Relaxed structures from a DFT study of the reaction CH3* + H* → CH4(g) (recombinative desorption) at two neighbouring rebonded atoms at a step's foot (Si-CH3 and Ge-H) on otherwise Cl-covered Si(001)-2×1 with rebonded SB steps

They can include metastable forms and reference structures, such as a clean host or a free molecule. Learned potentials proposed many of the starting structures, and made any amorphous part.

A slab (Cl26GeH64Si203), relaxed in r2SCAN+rVV10 with the first 128 atoms held:
294
Lattice="15.3748 0 0 0 30.7495 0 0 0 25" pbc="T T F"
H 1.922 0.789 6
H 5.766 0.789 6
H 9.609 0.789 6
H 13.453 0.789 6
H 1.922 3.055 6
H 5.766 3.055 6
H 9.609 3.055 6
H 13.453 3.055 6
H 1.922 4.633 6
H 5.766 4.633 6
H 9.609 4.633 6
H 13.453 4.633 6
H 1.922 6.899 6
H 5.766 6.899 6
H 9.609 6.899 6
H 13.453 6.899 6
H 1.922 8.476 6
H 5.766 8.476 6
H 9.609 8.476 6
H 13.453 8.476 6
H 1.922 10.742 6
H 5.766 10.742 6
H 9.609 10.742 6
H 13.453 10.742 6
H 1.922 12.32 6
H 5.766 12.32 6
H 9.609 12.32 6
H 13.453 12.32 6
H 1.922 14.586 6
H 5.766 14.586 6
H 9.609 14.586 6
H 13.453 14.586 6
H 1.922 16.164 6
H 5.766 16.164 6
H 9.609 16.164 6
H 13.453 16.164 6
H 1.922 18.43 6
H 5.766 18.43 6
H 9.609 18.43 6
H 13.453 18.43 6
H 1.922 20.007 6
H 5.766 20.007 6
H 9.609 20.007 6
H 13.453 20.007 6
H 1.922 22.273 6
H 5.766 22.273 6
H 9.609 22.273 6
H 13.453 22.273 6
H 1.922 23.851 6
H 5.766 23.851 6
H 9.609 23.851 6
H 13.453 23.851 6
H 1.922 26.117 6
H 5.766 26.117 6
H 9.609 26.117 6
H 13.453 26.117 6
H 1.922 27.695 6
H 5.766 27.695 6
H 9.609 27.695 6
H 13.453 27.695 6
H 1.922 29.961 6
H 5.766 29.961 6
H 9.609 29.961 6
H 13.453 29.961 6
Si 1.922 1.922 6.968
Si 5.766 1.922 6.968
Si 9.609 1.922 6.968
Si 13.453 1.922 6.968
Si 1.922 5.766 6.968
Si 5.766 5.766 6.968
Si 9.609 5.766 6.968
Si 13.453 5.766 6.968
Si 1.922 9.609 6.968
Si 5.766 9.609 6.968
Si 9.609 9.609 6.968
Si 13.453 9.609 6.968
Si 1.922 13.453 6.968
Si 5.766 13.453 6.968
Si 9.609 13.453 6.968
Si 13.453 13.453 6.968
Si 1.922 17.297 6.968
Si 5.766 17.297 6.968
Si 9.609 17.297 6.968
Si 13.453 17.297 6.968
Si 1.922 21.14 6.968
Si 5.766 21.14 6.968
Si 9.609 21.14 6.968
Si 13.453 21.14 6.968
Si 1.922 24.984 6.968
Si 5.766 24.984 6.968
Si 9.609 24.984 6.968
Si 13.453 24.984 6.968
Si 1.922 28.828 6.968
Si 5.766 28.828 6.968
Si 9.609 28.828 6.968
Si 13.453 28.828 6.968
Si 0 1.922 8.327
Si 3.844 1.922 8.327
Si 7.687 1.922 8.327
Si 11.531 1.922 8.327
Si 0 5.766 8.327
Si 3.844 5.766 8.327
Si 7.687 5.766 8.327
Si 11.531 5.766 8.327
Si 0 9.609 8.327
Si 3.844 9.609 8.327
Si 7.687 9.609 8.327
Si 11.531 9.609 8.327
Si 0 13.453 8.327
Si 3.844 13.453 8.327
Si 7.687 13.453 8.327
Si 11.531 13.453 8.327
Si 0 17.297 8.327
Si 3.844 17.297 8.327
Si 7.687 17.297 8.327
Si 11.531 17.297 8.327
Si 0 21.14 8.327
Si 3.844 21.14 8.327
Si 7.687 21.14 8.327
Si 11.531 21.14 8.327
Si 0 24.984 8.327
Si 3.844 24.984 8.327
Si 7.687 24.984 8.327
Si 11.531 24.984 8.327
Si 0 28.828 8.327
Si 3.844 28.828 8.327
Si 7.687 28.828 8.327
Si 11.531 28.828 8.327
Si 0 3.844 9.631
Si 3.843 3.843 9.632
Si 7.688 3.843 9.632
Si 11.534 3.843 9.631
Si 3.846 11.526 9.616
Si 7.691 11.53 9.623
Si 11.547 11.521 9.637
Si 15.342 11.529 9.622
Si 3.86 26.909 9.619
Si 7.671 26.909 9.619
Si 11.547 26.909 9.619
Si 15.358 26.909 9.618
Si 3.863 15.383 9.668
Si 7.666 15.382 9.668
Si 11.56 15.383 9.67
Si 15.346 15.381 9.668
Si 3.875 19.219 9.709
Si 7.655 19.219 9.708
Si 11.565 19.219 9.707
Si 15.342 19.219 9.707
Si 3.868 23.056 9.669
Si 7.663 23.056 9.669
Si 11.556 23.056 9.669
Si 15.35 23.056 9.669
Si 3.838 7.716 9.782
Si 7.694 7.717 9.782
Si 11.546 7.716 9.788
Si 15.369 7.719 9.789
Si 3.845 30.718 9.789
Si 7.686 30.718 9.789
Si 11.533 30.718 9.789
Si 15.373 30.718 9.789
Si 9.611 3.84 10.95
Si 1.91 11.514 10.885
Si 9.605 11.516 10.94
Si 5.772 11.604 10.938
Si 1.922 26.921 10.885
Si 9.609 26.923 10.884
Si 1.921 3.843 10.952
Si 5.766 3.84 10.951
Si 13.454 3.846 10.954
Si 13.447 11.573 10.98
Si 1.918 15.39 10.952
Si 9.612 15.396 10.952
Si 1.921 19.219 11.002
Si 9.61 19.223 11
Si 1.921 23.048 10.954
Si 9.609 23.05 10.952
Si 5.765 26.851 10.957
Si 13.453 26.851 10.957
Si 5.764 15.444 11.062
Si 13.453 15.419 11.078
Si 5.765 23.01 11.071
Si 13.453 23.009 11.071
Si 1.922 7.767 11.223
Si 5.766 7.763 11.207
Si 9.614 7.762 11.214
Si 13.462 7.808 11.243
Si 5.765 19.223 11.166
Si 13.454 19.219 11.167
Si 1.922 30.67 11.224
Si 5.766 30.653 11.234
Si 9.61 30.67 11.225
Si 13.453 30.654 11.234
Si 1.91 13.418 12.183
Si 9.66 13.443 12.206
Si 1.921 25.019 12.186
Si 9.609 25.021 12.186
Si 5.754 13.491 12.329
Si 1.919 17.276 12.307
Si 9.614 17.284 12.306
Si 1.921 21.161 12.308
Si 9.61 21.165 12.307
Si 5.765 24.963 12.341
Si 13.453 24.963 12.341
Si 1.921 1.991 12.424
Si 5.766 1.985 12.423
Si 9.612 1.991 12.425
Si 13.454 1.987 12.421
Si 1.921 5.696 12.422
Si 5.764 5.697 12.421
Si 9.614 5.694 12.415
Si 13.456 5.712 12.412
Si 13.431 13.469 12.354
Si 1.925 9.843 12.527
Si 5.745 9.845 12.514
Si 5.764 17.281 12.548
Si 13.452 17.275 12.544
Si 5.765 21.166 12.547
Si 13.453 21.164 12.546
Si 1.922 28.591 12.524
Si 5.765 28.564 12.547
Si 9.609 28.593 12.523
Si 13.453 28.564 12.546
Si 9.764 9.786 12.585
Si 13.399 9.878 12.574
Si 7.773 10.735 13.309
Si 7.747 13.198 13.547
Si -0.002 2.632 13.631
Si 3.845 2.63 13.632
Si 7.688 2.632 13.63
Si 11.535 2.634 13.631
Si 3.842 5.056 13.63
Si 7.691 5.059 13.623
Si 11.539 5.061 13.624
Si 15.37 5.059 13.628
Si 0.041 13.12 13.579
Si 3.787 13.144 13.575
Si 11.487 13.123 13.642
Si 0.051 25.306 13.583
Si 3.791 25.306 13.583
Si 7.739 25.308 13.582
Si 11.479 25.31 13.582
Si 0.001 10.607 13.714
Si 3.83 10.649 13.725
Si 0.019 27.809 13.735
Si 3.824 27.809 13.735
Si 7.707 27.811 13.734
Si 11.512 27.811 13.734
Si 0.102 17.178 13.8
Si 3.737 17.184 13.799
Si 7.794 17.195 13.795
Si 11.429 17.202 13.802
Si 0.104 21.257 13.801
Si 3.738 21.258 13.801
Si 7.792 21.264 13.799
Si 11.427 21.268 13.799
Ge 11.556 10.495 14.165
Si 0.695 15.056 14.898
Si 3.136 15.072 14.903
Si 8.421 15.104 14.918
Si 10.861 15.088 14.893
Si 0.701 23.371 14.904
Si 3.141 23.372 14.904
Si 8.389 23.377 14.904
Si 10.83 23.379 14.903
Si 0.704 19.217 14.977
Si 3.136 19.221 14.978
Si 8.397 19.231 14.978
Si 10.828 19.235 14.976
Cl 0.001 1.917 15.564
Cl 3.845 1.917 15.565
Cl 7.688 1.927 15.567
Cl 11.532 1.922 15.566
Cl 0 5.772 15.562
Cl 3.845 5.774 15.563
Cl 7.688 5.78 15.557
Cl 11.531 5.783 15.556
Cl 0.009 9.929 15.671
Cl 3.895 9.952 15.669
Cl 0.018 28.5 15.68
Cl 3.826 28.501 15.68
Cl 7.705 28.503 15.679
Cl 11.513 28.503 15.679
Cl 0.045 15.087 16.855
Cl 3.801 15.088 16.855
Cl 7.739 15.108 16.862
Cl 11.501 15.137 16.859
Cl 0.033 19.218 16.927
Cl 3.809 19.218 16.927
Cl 7.719 19.224 16.926
Cl 11.499 19.233 16.926
Cl 0.043 23.348 16.858
Cl 3.8 23.348 16.858
Cl 7.73 23.35 16.858
Cl 11.489 23.352 16.857

A slab (CCl26GeH70Si203), relaxed in r2SCAN+rVV10 with the first 128 atoms held:
301
Lattice="15.3748 0 0 0 30.7495 0 0 0 25" pbc="T T F"
H 1.922 0.789 6
H 5.766 0.789 6
H 9.609 0.789 6
H 13.453 0.789 6
H 1.922 3.055 6
H 5.766 3.055 6
H 9.609 3.055 6
H 13.453 3.055 6
H 1.922 4.633 6
H 5.766 4.633 6
H 9.609 4.633 6
H 13.453 4.633 6
H 1.922 6.899 6
H 5.766 6.899 6
H 9.609 6.899 6
H 13.453 6.899 6
H 1.922 8.476 6
H 5.766 8.476 6
H 9.609 8.476 6
H 13.453 8.476 6
H 1.922 10.742 6
H 5.766 10.742 6
H 9.609 10.742 6
H 13.453 10.742 6
H 1.922 12.32 6
H 5.766 12.32 6
H 9.609 12.32 6
H 13.453 12.32 6
H 1.922 14.586 6
H 5.766 14.586 6
H 9.609 14.586 6
H 13.453 14.586 6
H 1.922 16.164 6
H 5.766 16.164 6
H 9.609 16.164 6
H 13.453 16.164 6
H 1.922 18.43 6
H 5.766 18.43 6
H 9.609 18.43 6
H 13.453 18.43 6
H 1.922 20.007 6
H 5.766 20.007 6
H 9.609 20.007 6
H 13.453 20.007 6
H 1.922 22.273 6
H 5.766 22.273 6
H 9.609 22.273 6
H 13.453 22.273 6
H 1.922 23.851 6
H 5.766 23.851 6
H 9.609 23.851 6
H 13.453 23.851 6
H 1.922 26.117 6
H 5.766 26.117 6
H 9.609 26.117 6
H 13.453 26.117 6
H 1.922 27.695 6
H 5.766 27.695 6
H 9.609 27.695 6
H 13.453 27.695 6
H 1.922 29.961 6
H 5.766 29.961 6
H 9.609 29.961 6
H 13.453 29.961 6
Si 1.922 1.922 6.968
Si 5.766 1.922 6.968
Si 9.609 1.922 6.968
Si 13.453 1.922 6.968
Si 1.922 5.766 6.968
Si 5.766 5.766 6.968
Si 9.609 5.766 6.968
Si 13.453 5.766 6.968
Si 1.922 9.609 6.968
Si 5.766 9.609 6.968
Si 9.609 9.609 6.968
Si 13.453 9.609 6.968
Si 1.922 13.453 6.968
Si 5.766 13.453 6.968
Si 9.609 13.453 6.968
Si 13.453 13.453 6.968
Si 1.922 17.297 6.968
Si 5.766 17.297 6.968
Si 9.609 17.297 6.968
Si 13.453 17.297 6.968
Si 1.922 21.14 6.968
Si 5.766 21.14 6.968
Si 9.609 21.14 6.968
Si 13.453 21.14 6.968
Si 1.922 24.984 6.968
Si 5.766 24.984 6.968
Si 9.609 24.984 6.968
Si 13.453 24.984 6.968
Si 1.922 28.828 6.968
Si 5.766 28.828 6.968
Si 9.609 28.828 6.968
Si 13.453 28.828 6.968
Si 0 1.922 8.327
Si 3.844 1.922 8.327
Si 7.687 1.922 8.327
Si 11.531 1.922 8.327
Si 0 5.766 8.327
Si 3.844 5.766 8.327
Si 7.687 5.766 8.327
Si 11.531 5.766 8.327
Si 0 9.609 8.327
Si 3.844 9.609 8.327
Si 7.687 9.609 8.327
Si 11.531 9.609 8.327
Si 0 13.453 8.327
Si 3.844 13.453 8.327
Si 7.687 13.453 8.327
Si 11.531 13.453 8.327
Si 0 17.297 8.327
Si 3.844 17.297 8.327
Si 7.687 17.297 8.327
Si 11.531 17.297 8.327
Si 0 21.14 8.327
Si 3.844 21.14 8.327
Si 7.687 21.14 8.327
Si 11.531 21.14 8.327
Si 0 24.984 8.327
Si 3.844 24.984 8.327
Si 7.687 24.984 8.327
Si 11.531 24.984 8.327
Si 0 28.828 8.327
Si 3.844 28.828 8.327
Si 7.687 28.828 8.327
Si 11.531 28.828 8.327
Si 0 3.843 9.632
Si 3.844 3.844 9.632
Si 7.687 3.843 9.632
Si 11.531 3.843 9.632
Si 3.86 11.528 9.62
Si 7.671 11.529 9.621
Si 11.545 11.528 9.622
Si 15.357 11.529 9.618
Si 3.86 26.909 9.619
Si 7.671 26.909 9.619
Si 11.547 26.909 9.619
Si 15.359 26.909 9.619
Si 3.87 15.38 9.67
Si 7.663 15.38 9.67
Si 11.555 15.38 9.67
Si 15.351 15.381 9.67
Si 3.876 19.218 9.708
Si 7.655 19.219 9.707
Si 11.565 19.219 9.707
Si 15.343 19.218 9.708
Si 3.868 23.056 9.669
Si 7.663 23.056 9.669
Si 11.556 23.056 9.669
Si 15.351 23.056 9.669
Si -0.001 7.719 9.787
Si 3.847 7.72 9.789
Si 7.685 7.719 9.788
Si 11.532 7.72 9.79
Si 3.846 30.717 9.789
Si 7.686 30.717 9.789
Si 11.533 30.718 9.789
Si 15.373 30.717 9.789
Si 1.92 11.515 10.883
Si 9.607 11.513 10.889
Si 1.922 26.921 10.885
Si 9.609 26.921 10.885
Si 1.922 3.843 10.953
Si 5.765 3.843 10.953
Si 9.609 3.842 10.952
Si 13.453 3.842 10.953
Si 5.764 11.585 10.959
Si 13.453 11.584 10.957
Si 1.923 15.387 10.955
Si 9.608 15.384 10.956
Si 1.923 19.217 11.003
Si 9.611 19.22 10.999
Si 1.922 23.047 10.954
Si 9.609 23.048 10.953
Si 5.765 26.85 10.957
Si 13.453 26.85 10.957
Si 5.767 15.424 11.074
Si 13.454 15.427 11.071
Si 5.765 23.007 11.071
Si 13.453 23.007 11.071
Si 1.922 7.765 11.222
Si 5.766 7.787 11.235
Si 9.606 7.771 11.226
Si 13.455 7.784 11.232
Si 5.765 19.218 11.166
Si 13.454 19.218 11.167
Si 1.922 30.669 11.224
Si 5.766 30.652 11.235
Si 9.609 30.67 11.225
Si 13.453 30.652 11.235
Si 1.925 13.415 12.188
Si 9.606 13.414 12.194
Si 1.922 25.018 12.186
Si 9.609 25.019 12.186
Si 5.769 13.47 12.349
Si 13.454 13.472 12.342
Si 1.923 17.274 12.309
Si 9.612 17.278 12.303
Si 1.922 21.16 12.308
Si 9.61 21.161 12.307
Si 5.766 24.962 12.341
Si 13.453 24.961 12.341
Si 1.922 1.99 12.424
Si 5.766 1.985 12.423
Si 9.609 1.991 12.425
Si 13.453 1.985 12.423
Si 1.922 5.695 12.424
Si 5.764 5.703 12.42
Si 9.608 5.697 12.419
Si 13.454 5.701 12.419
Si 1.923 9.843 12.519
Si 9.584 9.848 12.525
Si 13.468 9.871 12.542
Si 5.766 17.274 12.544
Si 13.455 17.274 12.546
Si 5.766 21.162 12.546
Si 13.453 21.162 12.547
Si 1.922 28.59 12.524
Si 5.765 28.563 12.547
Si 9.609 28.591 12.524
Si 13.453 28.562 12.547
Si 5.771 9.876 12.551
Si -0.001 2.629 13.632
Si 3.845 2.629 13.632
Si 7.686 2.632 13.633
Si 11.532 2.632 13.632
Si -0.001 5.055 13.631
Si 3.845 5.055 13.631
Si 7.686 5.058 13.626
Si 11.532 5.058 13.625
Si 0.054 13.129 13.582
Si 3.793 13.123 13.587
Si 7.74 13.119 13.598
Si 11.481 13.147 13.586
Si 0.052 25.304 13.583
Si 3.792 25.305 13.583
Si 7.739 25.305 13.582
Si 11.479 25.306 13.582
Si 0.024 10.625 13.729
Si 3.824 10.616 13.726
Si 0.019 27.808 13.735
Si 3.825 27.808 13.735
Si 7.707 27.808 13.735
Si 11.512 27.808 13.735
Si 7.7 10.62 13.753
Ge 11.51 10.611 13.785
Si 0.106 17.178 13.801
Si 3.741 17.178 13.801
Si 7.794 17.184 13.791
Si 11.428 17.188 13.798
Si 0.105 21.255 13.801
Si 3.74 21.256 13.801
Si 7.792 21.257 13.799
Si 11.427 21.259 13.8
Si 0.704 15.063 14.904
Si 3.145 15.062 14.904
Si 8.391 15.078 14.902
Si 10.831 15.078 14.901
Si 0.702 23.37 14.904
Si 3.143 23.37 14.904
Si 8.389 23.371 14.903
Si 10.829 23.372 14.903
Si 0.707 19.217 14.978
Si 3.139 19.217 14.978
Si 8.393 19.22 14.975
Si 10.825 19.223 14.976
H 7.717 10.113 15.152
H 11.502 10.102 15.231
Cl 0 1.914 15.565
Cl 3.844 1.914 15.565
Cl 7.687 1.921 15.568
Cl 11.531 1.921 15.567
Cl -0.001 5.771 15.565
Cl 3.844 5.765 15.567
Cl 7.687 5.783 15.559
Cl 11.531 5.782 15.559
Cl 3.804 9.874 15.656
Cl 15.354 9.936 15.678
Cl 0.018 28.499 15.68
Cl 3.826 28.499 15.68
Cl 7.705 28.5 15.68
Cl 11.513 28.5 15.68
H 6.003 12.425 16.355
Cl 0.048 15.087 16.86
Cl 3.809 15.085 16.858
Cl 11.489 15.102 16.858
Cl 7.754 15.188 16.862
Cl 0.036 19.217 16.928
Cl 3.81 19.217 16.928
Cl 7.719 19.223 16.924
Cl 11.496 19.22 16.926
Cl 0.043 23.346 16.858
Cl 3.801 23.346 16.858
Cl 7.73 23.346 16.857
Cl 11.488 23.347 16.858
H 7.51 12.032 17.216
H 6.106 10.941 17.327
C 6.423 11.978 17.256
H 6.068 12.536 18.12

A slab (CCl26GeH68Si203), relaxed in r2SCAN+rVV10 with the first 128 atoms held:
299
Lattice="15.3748 0 0 0 30.7495 0 0 0 25" pbc="T T F"
H 1.922 0.789 6
H 5.766 0.789 6
H 9.609 0.789 6
H 13.453 0.789 6
H 1.922 3.055 6
H 5.766 3.055 6
H 9.609 3.055 6
H 13.453 3.055 6
H 1.922 4.633 6
H 5.766 4.633 6
H 9.609 4.633 6
H 13.453 4.633 6
H 1.922 6.899 6
H 5.766 6.899 6
H 9.609 6.899 6
H 13.453 6.899 6
H 1.922 8.476 6
H 5.766 8.476 6
H 9.609 8.476 6
H 13.453 8.476 6
H 1.922 10.742 6
H 5.766 10.742 6
H 9.609 10.742 6
H 13.453 10.742 6
H 1.922 12.32 6
H 5.766 12.32 6
H 9.609 12.32 6
H 13.453 12.32 6
H 1.922 14.586 6
H 5.766 14.586 6
H 9.609 14.586 6
H 13.453 14.586 6
H 1.922 16.164 6
H 5.766 16.164 6
H 9.609 16.164 6
H 13.453 16.164 6
H 1.922 18.43 6
H 5.766 18.43 6
H 9.609 18.43 6
H 13.453 18.43 6
H 1.922 20.007 6
H 5.766 20.007 6
H 9.609 20.007 6
H 13.453 20.007 6
H 1.922 22.273 6
H 5.766 22.273 6
H 9.609 22.273 6
H 13.453 22.273 6
H 1.922 23.851 6
H 5.766 23.851 6
H 9.609 23.851 6
H 13.453 23.851 6
H 1.922 26.117 6
H 5.766 26.117 6
H 9.609 26.117 6
H 13.453 26.117 6
H 1.922 27.695 6
H 5.766 27.695 6
H 9.609 27.695 6
H 13.453 27.695 6
H 1.922 29.961 6
H 5.766 29.961 6
H 9.609 29.961 6
H 13.453 29.961 6
Si 1.922 1.922 6.968
Si 5.766 1.922 6.968
Si 9.609 1.922 6.968
Si 13.453 1.922 6.968
Si 1.922 5.766 6.968
Si 5.766 5.766 6.968
Si 9.609 5.766 6.968
Si 13.453 5.766 6.968
Si 1.922 9.609 6.968
Si 5.766 9.609 6.968
Si 9.609 9.609 6.968
Si 13.453 9.609 6.968
Si 1.922 13.453 6.968
Si 5.766 13.453 6.968
Si 9.609 13.453 6.968
Si 13.453 13.453 6.968
Si 1.922 17.297 6.968
Si 5.766 17.297 6.968
Si 9.609 17.297 6.968
Si 13.453 17.297 6.968
Si 1.922 21.14 6.968
Si 5.766 21.14 6.968
Si 9.609 21.14 6.968
Si 13.453 21.14 6.968
Si 1.922 24.984 6.968
Si 5.766 24.984 6.968
Si 9.609 24.984 6.968
Si 13.453 24.984 6.968
Si 1.922 28.828 6.968
Si 5.766 28.828 6.968
Si 9.609 28.828 6.968
Si 13.453 28.828 6.968
Si 0 1.922 8.327
Si 3.844 1.922 8.327
Si 7.687 1.922 8.327
Si 11.531 1.922 8.327
Si 0 5.766 8.327
Si 3.844 5.766 8.327
Si 7.687 5.766 8.327
Si 11.531 5.766 8.327
Si 0 9.609 8.327
Si 3.844 9.609 8.327
Si 7.687 9.609 8.327
Si 11.531 9.609 8.327
Si 0 13.453 8.327
Si 3.844 13.453 8.327
Si 7.687 13.453 8.327
Si 11.531 13.453 8.327
Si 0 17.297 8.327
Si 3.844 17.297 8.327
Si 7.687 17.297 8.327
Si 11.531 17.297 8.327
Si 0 21.14 8.327
Si 3.844 21.14 8.327
Si 7.687 21.14 8.327
Si 11.531 21.14 8.327
Si 0 24.984 8.327
Si 3.844 24.984 8.327
Si 7.687 24.984 8.327
Si 11.531 24.984 8.327
Si 0 28.828 8.327
Si 3.844 28.828 8.327
Si 7.687 28.828 8.327
Si 11.531 28.828 8.327
Si 0 3.843 9.631
Si 3.843 3.844 9.632
Si 7.689 3.843 9.632
Si 11.534 3.843 9.631
Si 3.846 11.526 9.617
Si 7.69 11.53 9.621
Si 11.549 11.523 9.634
Si 15.34 11.529 9.623
Si 3.86 26.909 9.619
Si 7.671 26.909 9.619
Si 11.547 26.909 9.619
Si 15.358 26.909 9.618
Si 3.863 15.382 9.668
Si 7.666 15.382 9.668
Si 11.56 15.383 9.669
Si 15.346 15.381 9.669
Si 3.875 19.219 9.709
Si 7.655 19.219 9.708
Si 11.564 19.219 9.708
Si 15.342 19.219 9.707
Si 3.868 23.056 9.669
Si 7.663 23.056 9.669
Si 11.556 23.056 9.669
Si 15.35 23.056 9.669
Si 3.838 7.716 9.782
Si 7.694 7.717 9.781
Si 11.545 7.717 9.789
Si 15.368 7.719 9.789
Si 3.846 30.718 9.789
Si 7.686 30.718 9.789
Si 11.533 30.718 9.789
Si 15.373 30.718 9.789
Si 1.91 11.513 10.885
Si 9.608 11.515 10.931
Si 5.771 11.603 10.938
Si 1.922 26.921 10.885
Si 9.609 26.922 10.884
Si 1.922 3.843 10.953
Si 5.766 3.84 10.951
Si 9.612 3.841 10.95
Si 13.454 3.846 10.954
Si 13.445 11.571 10.983
Si 1.918 15.389 10.952
Si 9.613 15.394 10.952
Si 1.921 19.218 11.002
Si 9.609 19.222 11.001
Si 1.921 23.048 10.954
Si 9.609 23.05 10.953
Si 5.765 26.851 10.957
Si 13.453 26.851 10.957
Si 5.764 15.443 11.062
Si 13.452 15.418 11.078
Si 5.765 23.009 11.071
Si 13.453 23.008 11.071
Si 1.921 7.767 11.223
Si 5.767 7.764 11.208
Si 9.614 7.765 11.214
Si 13.461 7.809 11.245
Si 5.765 19.222 11.167
Si 13.454 19.218 11.167
Si 1.922 30.67 11.225
Si 5.766 30.653 11.235
Si 9.61 30.67 11.225
Si 13.453 30.653 11.234
Si 1.909 13.417 12.184
Si 9.66 13.438 12.202
Si 1.921 25.019 12.186
Si 9.609 25.02 12.185
Si 5.753 13.489 12.329
Si 1.918 17.275 12.308
Si 9.613 17.282 12.307
Si 1.921 21.161 12.308
Si 9.609 21.164 12.307
Si 5.765 24.963 12.341
Si 13.453 24.962 12.341
Si 1.922 1.991 12.425
Si 5.766 1.986 12.424
Si 9.612 1.991 12.425
Si 13.454 1.986 12.421
Si 1.921 5.697 12.422
Si 5.765 5.698 12.421
Si 9.616 5.696 12.415
Si 13.457 5.712 12.412
Si 13.428 13.468 12.356
Si 1.923 9.843 12.527
Si 5.744 9.848 12.513
Si 5.764 17.28 12.548
Si 13.452 17.274 12.544
Si 5.765 21.165 12.547
Si 13.453 21.163 12.546
Si 1.922 28.591 12.524
Si 5.765 28.563 12.547
Si 9.609 28.592 12.523
Si 13.453 28.564 12.547
Si 9.77 9.796 12.573
Si 13.392 9.878 12.58
Si 7.776 10.731 13.319
Si 7.748 13.197 13.544
Si 3.845 2.631 13.633
Si 7.688 2.632 13.631
Si 11.535 2.634 13.631
Si 15.373 2.632 13.632
Si 3.843 5.058 13.63
Si 7.692 5.059 13.621
Si 11.54 5.06 13.624
Si 15.37 5.058 13.628
Si 0.04 13.12 13.58
Si 3.786 13.143 13.576
Si 11.484 13.114 13.643
Si 0.051 25.305 13.583
Si 3.791 25.306 13.583
Si 7.739 25.307 13.582
Si 11.479 25.309 13.582
Si 3.829 10.648 13.724
Si 15.372 10.607 13.716
Si 0.019 27.808 13.735
Si 3.824 27.809 13.735
Si 7.707 27.81 13.735
Si 11.512 27.81 13.734
Si 0.101 17.177 13.801
Si 3.736 17.183 13.799
Si 7.793 17.192 13.798
Si 11.428 17.199 13.803
Si 0.103 21.256 13.801
Si 3.738 21.258 13.801
Si 7.791 21.262 13.8
Si 11.427 21.266 13.8
Ge 11.547 10.487 14.177
Si 0.694 15.056 14.898
Si 3.135 15.072 14.904
Si 8.422 15.098 14.918
Si 10.861 15.082 14.891
Si 0.701 23.371 14.904
Si 3.141 23.372 14.904
Si 8.389 23.376 14.904
Si 10.83 23.378 14.903
Si 0.703 19.216 14.977
Si 3.135 19.22 14.978
Si 8.396 19.228 14.979
Si 10.828 19.233 14.976
Cl 0 1.917 15.565
Cl 3.846 1.919 15.567
Cl 7.688 1.928 15.568
Cl 11.532 1.923 15.566
Cl 0.001 5.772 15.563
Cl 3.847 5.779 15.563
Cl 7.69 5.782 15.558
Cl 11.535 5.777 15.559
H 7.639 8.918 15.571
Cl 0.008 9.93 15.674
Cl 3.891 9.941 15.668
Cl 0.018 28.5 15.68
Cl 3.826 28.5 15.68
Cl 7.705 28.502 15.679
Cl 11.513 28.501 15.679
H 8.78 10.218 16.043
H 7.007 10.5 16.131
C 7.806 9.766 16.236
Cl 0.046 15.087 16.857
Cl 3.8 15.09 16.857
Cl 7.74 15.083 16.863
Cl 11.5 15.133 16.858
Cl 0.034 19.218 16.927
Cl 3.808 19.218 16.927
Cl 7.721 19.222 16.927
Cl 11.498 19.231 16.927
Cl 0.043 23.347 16.858
Cl 3.8 23.347 16.858
Cl 7.73 23.35 16.858
Cl 11.489 23.351 16.857
H 7.797 9.397 17.261
